Relaxed structures from a DFT study of interstitial H in amorphous In-Ga-Zn oxide (In:Ga:Zn = 5:1:3)

They can include metastable forms and reference structures, such as a clean host or a free molecule. Learned potentials proposed many of the starting structures, and made any amorphous part.

A periodic cell (Ga8HIn40O96Zn24, charge +1), relaxed in r2SCAN:
169
Lattice="12.9703 0 0 0 12.9703 0 0 0 12.9703" pbc="T T T"
Ga 4.867 8.28 0.054
O 11.684 9.63 0.056
O 7.71 0.991 0.246
In 3.688 5.018 0.162
O 3.372 2.876 0.281
O 10.861 3.462 0.267
O 3.518 9.477 0.307
O 12.764 12.125 0.562
O 5.454 12.046 0.695
In 6.199 2.878 0.782
Zn 0.848 0.681 0.926
In 9.196 2.28 0.911
O 9.16 11.27 0.904
O 0.983 7.793 0.962
O 9.67 8.023 1.222
O 5.601 4.952 1.258
In 7.392 12.259 1.43
O 0.752 2.578 1.537
In 7.295 6.268 1.561
O 5.821 7.835 1.606
In 11.009 12.213 1.587
O 12.279 5.672 1.732
Zn 12.13 3.694 1.837
O 9.26 5.457 1.84
In 12.777 9.416 1.813
O 10.459 1.12 2.02
O 2.494 0.418 2.201
O 3.028 4.948 2.233
Zn 3.048 9.364 2.187
O 5.079 1.872 2.308
In 2.858 2.681 2.34
O 7.76 2.992 2.343
In 9.203 9.704 2.342
O 1.459 10.403 2.42
In 4.414 12.551 2.379
In 1.241 6.346 2.594
In 10.624 6.835 2.796
O 7.32 10.478 2.891
O 11.091 10.562 2.9
O 2.953 7.567 3.079
In 4.719 5.997 3.185
Zn 5.827 9.206 3.167
O 7.86 0.219 3.251
O 12.383 7.929 3.315
O 4.308 10.518 3.275
O 11.087 3.427 3.529
In 1.374 12.101 3.491
O 12.461 12.91 3.545
In 8.947 4.316 3.625
O 6.986 5.737 3.621
Zn 11.238 1.531 3.791
In 6.683 1.852 3.822
O 9.162 8.228 3.8
O 0.869 4.868 4.063
O 5.185 12.946 4.286
O 2.761 2.672 4.427
O 5.303 7.793 4.475
Zn 12.013 4.727 4.669
O 10.224 5.762 4.653
In 7.724 11.752 4.687
O 8.251 2.991 5.008
In 11.516 11.697 5.016
Ga 2.267 4.324 5.125
O 3.778 5.456 5.111
Zn 6.993 6.979 5.149
In 3.195 7.801 5.148
Ga 12.705 8.505 5.056
O 0.189 10.294 5.062
O 2.533 12.36 5.205
Ga 9.474 8.957 5.43
In 4.534 11.18 5.386
In 3.819 1.222 5.499
O 1.105 7.412 5.509
O 9.595 10.827 5.453
O 10.785 0.765 5.56
O 5.704 2.296 5.665
O 6.494 10.457 5.711
O 11.104 8.311 6.042
O 3.14 9.744 6.083
Zn 9.315 1.919 6.284
Zn 6.953 3.788 6.292
O 8.082 0.073 6.364
O 8.087 8.129 6.4
O 12.225 5.331 6.53
O 6.579 5.64 6.639
In 1.49 11.098 6.596
In 10.478 6.419 6.791
O 1.764 4.377 6.944
O 12.639 12.057 6.949
O 4.84 12.741 6.961
O 3.23 7.137 7.199
Ga 7.056 9.534 7.235
In 6.507 1.038 7.297
Zn 11.737 0.956 7.338
O 2.784 1.554 7.308
In 4.557 5.602 7.263
H 1.787 1.518 7.368
In 1.123 6.457 7.422
Zn 9.23 11.905 7.402
O 7.853 2.607 7.594
O 10.687 2.747 7.707
In 12.555 3.751 7.879
O 4.697 3.7 8.029
O 0.373 1.848 8.111
O 9.27 5.397 8.067
In 3.331 9.054 8.117
O 5.494 9.378 8.103
O 8.513 10.302 8.124
O 1.135 8.538 8.155
Zn 2.79 3.375 8.423
O 2.671 11.319 8.374
O 10.556 12.71 8.531
In 7.384 6.147 8.587
Zn 12.189 11.533 8.738
In 3.842 0.162 8.773
O 11.04 7.539 8.861
In 9.106 3.386 9.09
O 12.886 5.448 9.092
O 5.355 6.662 9.096
O 5.813 1.103 9.291
In 9.652 9.046 9.327
O 2.643 5.144 9.528
O 7.832 7.92 9.552
O 7.261 4.349 9.784
In 12.923 8.46 9.823
O 11.533 10.056 9.796
O 3.016 1.832 9.898
In 5.443 3.172 9.882
Zn 11.049 5.955 9.912
Zn 5.531 8.583 9.855
O 0.547 12.161 10.118
Ga 10.288 0.452 10.236
In 0.776 1.343 10.174
O 8.808 1.527 10.23
O 3.556 9.118 10.166
Zn 4.062 6.129 10.419
In 2.397 10.898 10.475
O 11.709 1.471 10.632
O 10.234 4.394 10.63
Ga 1.159 5.224 10.611
O 0.467 3.449 10.877
O 3.971 12.221 10.958
In 7.127 0.734 11.141
O 0.744 7.035 11.107
O 7.169 11.671 11.32
Zn 11.56 3.163 11.432
O 4.968 4.62 11.372
O 0.974 9.73 11.365
Zn 7.663 8.099 11.509
O 9.291 9.181 11.469
O 10.425 12.116 11.506
Zn 6.865 4.958 11.622
In 12.338 11.18 11.686
O 5.586 2 11.816
O 5.986 9.066 11.754
In 3.63 1.219 11.889
Zn 5.401 11.067 11.932
Zn 8.884 11.068 11.898
O 11.033 6.665 12.006
O 1.58 1.083 12.144
O 3.805 6.961 12.235
Zn 2.088 8.291 12.304
O 7.832 6.44 12.448
O 1.591 5.089 12.549
Ga 10.492 8.337 12.598
Zn 1.335 3.137 12.687
O 7.975 3.712 12.688
In 9.639 5.136 12.655
Zn 12.936 6.404 12.912

A periodic cell (Ga8HIn40O96Zn24, charge +1), relaxed in HSE06:
169
Lattice="12.9703 0 0 0 12.9703 0 0 0 12.9703" pbc="T T T"
Ga 4.839 8.261 0.05
In 3.735 5 0.096
O 11.719 9.624 0.074
O 7.708 0.956 0.241
O 3.387 2.874 0.266
O 10.878 3.456 0.274
O 3.486 9.437 0.332
O 12.759 12.173 0.54
In 6.272 2.772 0.739
O 5.5 11.993 0.731
Zn 0.895 0.696 0.885
In 9.235 2.229 0.852
O 5.742 4.824 0.881
O 9.161 11.245 0.924
O 0.963 7.786 0.984
O 9.737 8.031 1.257
O 0.808 2.594 1.526
In 7.418 12.24 1.46
In 7.226 6.171 1.572
O 5.718 7.755 1.634
In 11.025 12.172 1.576
O 12.285 5.666 1.747
Zn 12.178 3.689 1.807
O 9.219 5.448 1.876
In 12.75 9.375 1.871
O 10.418 1.054 2.023
O 2.517 0.425 2.183
O 3.153 5.021 2.186
Zn 3.012 9.398 2.204
O 5.118 1.866 2.279
In 2.911 2.711 2.314
O 7.825 2.951 2.324
In 9.212 9.681 2.369
In 4.431 12.568 2.359
O 1.406 10.406 2.46
In 1.247 6.353 2.576
In 10.613 6.819 2.81
O 7.345 10.453 2.922
O 11.092 10.542 2.894
In 4.633 6.167 3.245
O 2.873 7.618 3.157
Zn 5.804 9.229 3.167
O 7.807 0.197 3.283
O 4.293 10.552 3.265
O 12.382 7.893 3.372
O 11.17 3.365 3.513
In 1.392 12.137 3.46
In 9.124 4.166 3.567
O 6.728 5.778 3.572
O 12.464 12.861 3.564
Zn 11.245 1.463 3.781
In 6.693 1.872 3.804
O 9.173 8.203 3.816
O 0.922 4.876 4.02
O 5.121 0.007 4.271
O 2.815 2.724 4.388
O 5.233 7.907 4.545
Zn 12.08 4.699 4.65
O 10.245 5.692 4.613
In 7.766 11.741 4.715
O 8.283 2.998 4.995
In 11.533 11.666 5.045
Ga 2.285 4.354 5.131
O 3.754 5.517 5.145
Zn 6.911 6.998 5.139
Ga 12.684 8.441 5.13
In 3.121 7.857 5.215
O 0.144 10.23 5.15
O 2.499 12.381 5.189
O 9.61 10.799 5.448
In 4.52 11.212 5.367
In 3.817 1.25 5.471
Ga 9.454 8.928 5.451
O 10.785 0.741 5.563
O 5.726 2.303 5.636
O 1.078 7.372 5.643
O 6.476 10.538 5.74
O 11.054 8.229 6.07
O 3.129 9.8 6.114
Zn 9.313 1.916 6.31
Zn 6.978 3.806 6.26
O 8.096 0.075 6.393
O 8.016 8.165 6.369
O 12.193 5.23 6.511
O 6.607 5.653 6.642
In 1.488 11.134 6.586
In 10.48 6.323 6.746
O 1.759 4.377 6.929
O 4.821 12.78 6.938
O 12.641 12.053 6.965
In 4.595 5.654 7.239
O 3.287 7.197 7.227
Ga 7.04 9.566 7.23
Zn 11.732 0.945 7.34
In 6.5 1.046 7.263
H 1.782 1.538 7.33
O 2.77 1.572 7.26
Zn 9.22 11.904 7.45
O 7.817 2.631 7.605
In 1.234 6.424 7.566
O 10.65 2.728 7.737
In 12.513 3.736 7.897
O 4.673 3.76 8.012
O 0.358 1.86 8.11
O 9.267 5.412 8.072
In 3.352 9.106 8.147
O 5.503 9.433 8.13
O 8.528 10.277 8.124
O 1.192 8.503 8.247
Zn 2.785 3.397 8.386
O 2.649 11.364 8.38
In 7.391 6.152 8.617
O 10.563 12.709 8.551
In 3.824 0.186 8.738
Zn 12.194 11.542 8.764
O 11.047 7.568 8.926
In 9.085 3.386 9.109
O 12.843 5.43 9.088
O 5.376 6.692 9.08
O 5.798 1.121 9.25
O 2.543 5.29 9.419
In 9.647 9.04 9.355
O 7.84 7.914 9.587
O 2.979 1.838 9.842
In 5.513 3.186 9.8
O 7.279 4.379 9.831
In 12.905 8.476 9.838
O 11.529 10.071 9.82
Zn 11.03 5.964 9.924
Zn 5.564 8.608 9.867
O 0.543 12.175 10.142
In 0.76 1.35 10.165
O 8.8 1.504 10.215
O 3.599 9.198 10.18
Ga 10.296 0.452 10.252
Zn 4.035 6.143 10.35
In 2.401 10.931 10.479
O 11.706 1.482 10.642
O 10.231 4.391 10.626
Ga 1.134 5.246 10.611
O 0.473 3.463 10.869
O 3.969 12.254 10.961
In 7.126 0.717 11.113
O 0.687 7.039 11.125
O 4.875 4.581 11.225
O 7.181 11.67 11.287
Zn 11.564 3.184 11.42
O 0.987 9.748 11.353
Zn 7.676 8.066 11.548
O 9.299 9.17 11.498
O 10.43 12.121 11.524
Zn 6.76 4.907 11.741
In 12.346 11.176 11.698
In 3.639 1.274 11.812
O 5.608 1.988 11.772
O 5.999 9.054 11.796
Zn 5.419 11.079 11.925
Zn 8.89 11.063 11.909
O 11.005 6.646 12.046
O 1.606 1.112 12.107
O 3.814 6.948 12.192
Zn 2.062 8.297 12.316
O 1.621 5.098 12.523
O 7.825 6.408 12.485
O 8.058 3.631 12.63
Ga 10.514 8.338 12.617
Zn 1.367 3.151 12.666
In 9.613 5.116 12.658
Zn 12.918 6.399 12.922

A periodic cell (Ga8In40O96Zn24), relaxed in r2SCAN:
168
Lattice="12.9703 0 0 0 12.9703 0 0 0 12.9703" pbc="T T T"
Ga 4.867 8.326 0.063
O 11.706 9.632 0.053
O 7.704 1.007 0.238
In 3.682 5.039 0.159
O 3.377 2.882 0.289
O 10.842 3.483 0.258
O 3.51 9.512 0.329
O 12.78 12.145 0.57
O 5.461 12.07 0.692
In 6.188 2.868 0.789
Zn 0.833 0.724 0.908
In 9.194 2.285 0.903
O 9.187 11.297 0.899
O 0.964 7.796 0.997
O 9.686 8.038 1.223
O 5.585 4.943 1.253
In 7.404 12.27 1.418
O 0.747 2.606 1.526
In 7.265 6.259 1.557
O 5.831 7.851 1.602
In 11.03 12.227 1.607
O 12.254 5.687 1.728
Zn 12.112 3.705 1.835
O 9.236 5.477 1.835
In 12.757 9.4 1.852
O 10.487 1.146 2.006
O 2.512 0.429 2.16
O 3.017 4.962 2.234
Zn 3.057 9.371 2.212
O 5.092 1.867 2.326
In 2.864 2.69 2.34
O 7.767 2.996 2.339
In 9.215 9.72 2.331
O 1.45 10.386 2.429
In 4.43 12.549 2.391
In 1.226 6.357 2.612
In 10.618 6.845 2.813
O 7.335 10.496 2.856
O 11.11 10.555 2.891
O 2.939 7.577 3.094
O 7.911 0.224 3.238
In 4.704 5.995 3.204
Zn 5.864 9.202 3.173
O 4.345 10.514 3.261
O 12.404 7.911 3.375
In 1.378 12.118 3.431
O 11.079 3.441 3.528
O 12.459 12.907 3.537
In 8.937 4.332 3.626
O 6.975 5.726 3.629
Zn 11.233 1.544 3.797
In 6.712 1.84 3.828
O 9.174 8.253 3.794
O 0.837 4.856 4.038
O 5.251 12.932 4.287
O 2.779 2.678 4.424
O 5.309 7.788 4.463
Zn 11.992 4.729 4.701
O 10.201 5.776 4.657
In 7.763 11.755 4.677
O 8.272 2.987 5.008
Ga 2.248 4.341 5.097
O 3.761 5.46 5.101
Ga 12.745 8.481 5.133
O 0.201 10.285 5.127
In 11.561 11.706 5.053
O 2.604 12.325 5.085
Zn 6.961 6.951 5.185
In 3.19 7.808 5.158
Ga 9.491 8.954 5.432
O 9.637 10.828 5.449
In 4.606 11.14 5.381
In 3.847 1.191 5.48
O 10.844 0.789 5.577
O 1.12 7.368 5.608
O 6.574 10.365 5.62
O 5.73 2.266 5.674
O 11.108 8.31 6.065
O 3.156 9.763 6.07
O 8.14 0.073 6.344
Zn 9.343 1.917 6.301
Zn 6.962 3.772 6.29
O 8.118 8.093 6.409
O 12.177 5.311 6.546
In 1.571 11.216 6.571
O 6.525 5.602 6.662
In 10.467 6.436 6.832
O 1.764 4.378 6.908
O 12.703 12.123 6.961
O 5.045 12.513 7.007
O 3.328 7.194 7.172
Ga 7.085 9.529 7.208
In 6.533 0.99 7.295
Zn 11.844 1.006 7.35
O 2.884 1.179 7.257
In 4.493 5.549 7.321
Zn 9.284 11.92 7.401
O 7.85 2.582 7.581
In 1.273 6.435 7.592
O 10.654 2.712 7.75
In 12.449 3.812 7.95
Zn 2.562 2.899 7.982
O 4.439 3.651 8.026
O 9.231 5.387 8.078
In 3.358 9.083 8.116
O 5.532 9.391 8.084
O 8.532 10.317 8.099
O 0.427 2.014 8.179
O 1.176 8.523 8.219
O 2.695 11.254 8.386
O 10.61 12.729 8.527
In 7.351 6.134 8.604
In 3.908 0.088 8.729
Zn 12.239 11.55 8.74
O 10.99 7.558 8.87
In 9.039 3.38 9.106
O 12.789 5.487 9.148
O 5.358 6.667 9.112
O 5.829 1.11 9.289
In 9.637 9.074 9.337
O 2.484 5.643 9.419
O 7.818 7.929 9.563
O 7.142 4.294 9.748
In 12.908 8.471 9.832
Zn 5.586 8.601 9.838
O 11.542 10.078 9.789
O 3.075 1.819 9.899
In 5.207 3.146 9.858
Zn 10.988 5.991 9.959
O 0.582 12.178 10.126
Ga 10.331 0.474 10.231
In 0.819 1.376 10.168
O 8.835 1.526 10.241
O 3.613 9.112 10.172
Zn 3.988 6.289 10.422
In 2.429 10.88 10.486
O 10.187 4.389 10.631
Ga 1.129 5.301 10.614
O 11.748 1.484 10.668
O 0.486 3.501 10.887
O 3.996 12.203 10.968
In 7.116 0.784 11.116
O 0.624 7.074 11.189
O 4.844 4.668 11.313
O 7.19 11.715 11.318
Zn 11.566 3.199 11.416
O 0.992 9.743 11.378
Zn 7.666 8.094 11.527
O 9.281 9.205 11.478
O 10.454 12.128 11.495
Zn 6.775 4.917 11.578
In 12.365 11.198 11.692
O 5.564 2.026 11.817
O 6.004 9.096 11.769
In 3.632 1.192 11.898
Zn 5.432 11.086 11.924
Zn 8.9 11.106 11.891
O 10.955 6.667 12.002
O 1.584 1.108 12.14
O 3.785 7.009 12.284
O 7.759 6.413 12.425
Zn 2.062 8.31 12.36
O 1.606 5.129 12.538
In 9.579 5.136 12.646
Ga 10.494 8.358 12.594
Zn 1.352 3.174 12.68
O 7.931 3.711 12.67
Zn 12.892 6.413 12.942

A periodic cell (Ga8In40O96Zn24), relaxed in HSE06:
168
Lattice="12.9703 0 0 0 12.9703 0 0 0 12.9703" pbc="T T T"
In 3.721 5.016 0.103
Ga 4.848 8.295 0.068
O 11.738 9.627 0.057
O 7.703 0.975 0.235
O 3.378 2.877 0.269
O 10.865 3.479 0.27
O 3.496 9.474 0.351
O 12.766 12.187 0.548
In 6.261 2.769 0.742
O 5.504 12.014 0.737
Zn 0.883 0.726 0.884
In 9.23 2.243 0.853
O 5.723 4.817 0.879
O 9.186 11.278 0.912
O 0.957 7.796 1.006
O 9.758 8.047 1.249
In 7.426 12.253 1.447
O 0.797 2.616 1.525
In 7.202 6.16 1.568
O 5.736 7.765 1.639
In 11.041 12.197 1.6
O 12.266 5.687 1.747
Zn 12.163 3.706 1.814
O 9.203 5.47 1.871
In 12.741 9.379 1.879
O 10.443 1.088 2.019
O 2.527 0.434 2.168
O 3.143 5.032 2.196
Zn 3.028 9.407 2.225
O 5.126 1.867 2.294
In 2.912 2.718 2.313
O 7.828 2.965 2.325
In 9.225 9.7 2.347
O 1.409 10.405 2.44
In 4.438 12.565 2.375
In 1.232 6.376 2.6
In 10.608 6.837 2.823
O 7.361 10.472 2.883
O 11.108 10.541 2.878
O 2.871 7.63 3.165
Zn 5.843 9.228 3.182
O 7.846 0.204 3.271
In 4.627 6.161 3.262
O 4.329 10.546 3.263
O 12.399 7.897 3.396
In 1.389 12.138 3.428
O 11.16 3.389 3.519
In 9.111 4.198 3.577
O 6.727 5.759 3.581
O 12.46 12.864 3.556
Zn 11.253 1.488 3.792
In 6.718 1.869 3.809
O 9.179 8.232 3.8
O 0.886 4.883 4.013
O 5.17 0 4.278
O 2.821 2.738 4.381
O 5.245 7.898 4.536
O 10.226 5.724 4.62
Zn 12.047 4.727 4.68
In 7.798 11.747 4.704
O 8.299 3 4.997
Ga 2.264 4.371 5.111
O 3.731 5.528 5.14
In 11.565 11.688 5.078
O 2.556 12.339 5.103
Zn 6.884 6.963 5.177
In 3.125 7.863 5.221
Ga 12.711 8.451 5.163
O 0.164 10.246 5.173
In 3.838 1.232 5.44
Ga 9.466 8.931 5.441
O 9.643 10.805 5.438
In 4.583 11.181 5.373
O 10.838 0.77 5.581
O 5.75 2.278 5.642
O 6.549 10.437 5.645
O 1.086 7.362 5.682
O 11.065 8.251 6.072
O 3.147 9.808 6.102
Zn 9.337 1.92 6.326
Zn 6.982 3.792 6.267
O 8.142 0.07 6.374
O 8.054 8.123 6.378
O 12.143 5.237 6.534
In 1.548 11.214 6.573
O 6.532 5.618 6.661
In 10.475 6.38 6.83
O 1.758 4.391 6.909
O 12.687 12.096 6.974
O 5.029 12.543 6.996
O 2.905 1.26 7.208
O 3.335 7.237 7.211
Ga 7.066 9.552 7.201
In 6.518 1.006 7.264
In 4.514 5.601 7.298
Zn 11.827 0.991 7.351
Zn 9.26 11.916 7.45
O 7.821 2.602 7.591
In 1.306 6.442 7.647
O 10.631 2.712 7.771
Zn 2.6 2.952 7.999
O 4.463 3.716 8.021
In 12.44 3.792 7.958
O 9.198 5.383 8.046
In 3.372 9.128 8.142
O 5.536 9.426 8.107
O 8.546 10.283 8.098
O 0.388 1.994 8.182
O 1.199 8.533 8.259
O 2.67 11.303 8.39
O 10.605 12.727 8.545
In 7.35 6.135 8.625
In 3.874 0.128 8.676
Zn 12.224 11.546 8.763
O 10.99 7.549 8.885
In 9.032 3.388 9.117
O 12.792 5.471 9.129
O 5.369 6.694 9.095
O 5.811 1.13 9.255
O 2.457 5.657 9.415
In 9.634 9.045 9.35
O 7.827 7.912 9.591
O 3.013 1.788 9.844
In 5.315 3.174 9.795
O 7.175 4.327 9.801
In 12.915 8.489 9.839
O 11.534 10.061 9.8
Zn 5.599 8.621 9.853
Zn 11.028 6.002 9.995
O 0.562 12.18 10.144
Ga 10.327 0.473 10.243
In 0.793 1.372 10.163
O 8.82 1.507 10.225
O 3.636 9.184 10.18
Zn 3.996 6.264 10.382
In 2.429 10.92 10.487
O 10.198 4.397 10.622
Ga 1.12 5.303 10.618
O 11.736 1.483 10.692
O 0.481 3.508 10.885
O 3.988 12.224 10.997
In 7.111 0.756 11.087
O 4.797 4.628 11.214
O 0.59 7.069 11.181
O 7.19 11.705 11.298
Zn 11.563 3.21 11.409
O 1.007 9.757 11.364
O 9.29 9.186 11.494
O 10.452 12.114 11.49
Zn 7.675 8.064 11.554
Zn 6.717 4.881 11.698
In 12.367 11.194 11.701
In 3.63 1.239 11.82
O 5.581 2.004 11.778
O 6.011 9.072 11.807
Zn 5.433 11.09 11.934
Zn 8.899 11.092 11.898
O 10.952 6.652 12.034
O 1.599 1.126 12.113
O 3.794 6.99 12.248
Zn 2.056 8.319 12.361
O 1.623 5.134 12.529
O 7.782 6.394 12.468
O 8.031 3.635 12.622
Ga 10.516 8.358 12.603
Zn 1.371 3.179 12.665
In 9.576 5.119 12.656
Zn 12.894 6.408 12.948

A periodic cell (Ga8HIn40O96Zn24, charge -1), relaxed in r2SCAN:
169
Lattice="12.9703 0 0 0 12.9703 0 0 0 12.9703" pbc="T T T"
Ga 4.739 8.348 0.047
In 3.691 5.068 0.143
O 7.733 0.937 0.217
O 3.383 2.909 0.276
O 10.838 3.467 0.266
O 3.391 9.542 0.302
O 12.719 12.269 0.512
O 5.483 12.033 0.684
In 6.194 2.926 0.778
Zn 0.828 0.763 0.906
In 9.195 2.24 0.88
O 9.177 11.214 0.887
O 0.904 7.778 1.003
O 5.634 4.997 1.172
H 7.962 8.28 1.241
O 10.563 8.184 1.406
In 7.422 12.226 1.43
O 0.778 2.627 1.524
In 7.257 6.481 1.541
In 11.011 12.158 1.609
O 5.475 7.777 1.679
Zn 12.117 3.665 1.843
O 9.232 5.586 1.82
O 12.294 5.619 1.755
In 12.565 9.293 1.863
O 10.465 1.09 1.992
O 2.506 0.429 2.14
O 3.034 4.997 2.217
Zn 2.921 9.376 2.19
In 9.112 9.529 2.218
O 5.095 1.888 2.293
In 2.884 2.717 2.332
O 7.771 2.984 2.311
O 1.281 10.351 2.379
In 4.422 12.558 2.35
In 1.204 6.364 2.653
In 10.72 6.752 2.912
O 7.306 10.486 2.882
O 11.005 10.55 2.952
In 4.687 6.103 3.138
O 2.869 7.619 3.138
Zn 5.782 9.233 3.135
O 7.909 0.217 3.234
O 4.254 10.534 3.226
In 1.376 12.078 3.387
O 11.059 3.418 3.508
O 12.508 7.818 3.477
O 12.467 12.893 3.525
In 8.857 4.38 3.573
O 6.96 5.788 3.584
Zn 11.204 1.515 3.767
In 6.706 1.829 3.808
O 9.205 8.19 3.8
O 0.839 4.83 4.062
O 5.226 12.948 4.246
O 2.809 2.704 4.413
O 5.303 7.846 4.489
Zn 11.987 4.632 4.725
O 10.174 5.709 4.7
In 7.808 11.729 4.659
O 8.258 3.005 4.971
In 11.56 11.672 5.008
Ga 2.275 4.365 5.099
O 3.78 5.497 5.077
O 2.586 12.331 5.057
Zn 6.963 6.986 5.166
In 3.197 7.817 5.186
Ga 12.789 8.45 5.201
O 0.209 10.256 5.165
In 4.6 11.156 5.343
Ga 9.516 8.938 5.413
In 3.841 1.193 5.465
O 9.645 10.811 5.5
O 10.826 0.783 5.551
O 6.566 10.408 5.631
O 5.73 2.269 5.655
O 1.153 7.336 5.696
O 11.118 8.282 6.081
O 3.167 9.784 6.074
O 8.143 0.073 6.325
Zn 9.336 1.927 6.268
Zn 6.962 3.78 6.267
O 8.121 8.118 6.403
O 12.166 5.259 6.543
O 6.561 5.619 6.647
In 1.577 11.234 6.564
In 10.479 6.412 6.837
O 1.821 4.407 6.915
O 12.707 12.149 6.923
O 5.025 12.547 6.968
O 2.87 1.199 7.241
O 3.378 7.212 7.199
Ga 7.098 9.555 7.196
In 6.54 0.993 7.272
Zn 11.84 1.017 7.304
In 4.529 5.556 7.277
Zn 9.292 11.912 7.383
O 7.851 2.592 7.555
In 1.331 6.438 7.648
O 10.639 2.716 7.74
Zn 2.584 2.923 7.972
O 4.47 3.664 8.005
In 12.427 3.814 7.99
O 9.233 5.403 8.103
In 3.401 9.112 8.118
O 5.56 9.403 8.087
O 8.519 10.337 8.131
O 0.418 2.025 8.157
O 1.219 8.539 8.245
O 2.715 11.279 8.376
O 10.612 12.755 8.488
In 7.359 6.155 8.619
In 3.909 0.114 8.708
Zn 12.234 11.57 8.693
O 10.976 7.567 8.893
In 9.029 3.385 9.099
O 12.784 5.508 9.148
O 5.371 6.671 9.101
O 5.833 1.111 9.27
O 2.472 5.65 9.436
In 9.623 9.087 9.362
O 7.794 7.956 9.614
O 7.142 4.298 9.74
O 11.526 10.108 9.73
In 5.227 3.152 9.84
In 12.898 8.509 9.813
Zn 5.646 8.608 9.845
O 3.084 1.851 9.878
Zn 10.982 6.002 9.985
In 0.818 1.402 10.146
O 0.6 12.217 10.067
Ga 10.315 0.487 10.19
O 8.814 1.527 10.208
O 3.692 9.159 10.166
Zn 3.998 6.301 10.399
In 2.475 10.892 10.478
O 11.741 1.485 10.648
O 10.187 4.38 10.629
Ga 1.11 5.325 10.626
O 0.469 3.513 10.874
O 4.017 12.235 10.963
In 7.119 0.764 11.114
O 0.578 7.097 11.193
O 4.835 4.669 11.288
O 1.006 9.777 11.295
O 7.2 11.684 11.258
Zn 11.554 3.189 11.422
O 10.425 12.135 11.438
O 9.319 9.163 11.543
Zn 6.766 4.903 11.585
Zn 7.675 8.109 11.607
In 12.396 11.309 11.636
O 5.58 2.028 11.811
O 5.988 9.081 11.838
In 3.638 1.223 11.88
Zn 5.453 11.083 11.903
Zn 8.908 11.09 11.883
O 10.949 6.645 12.002
O 1.591 1.131 12.119
O 3.711 7.02 12.234
O 7.77 6.373 12.382
Zn 1.949 8.34 12.365
O 1.596 5.134 12.525
O 7.953 3.654 12.63
Ga 10.664 8.386 12.558
Zn 1.359 3.186 12.665
In 9.561 5.119 12.664
O 11.812 9.75 12.873
Zn 12.88 6.366 12.967
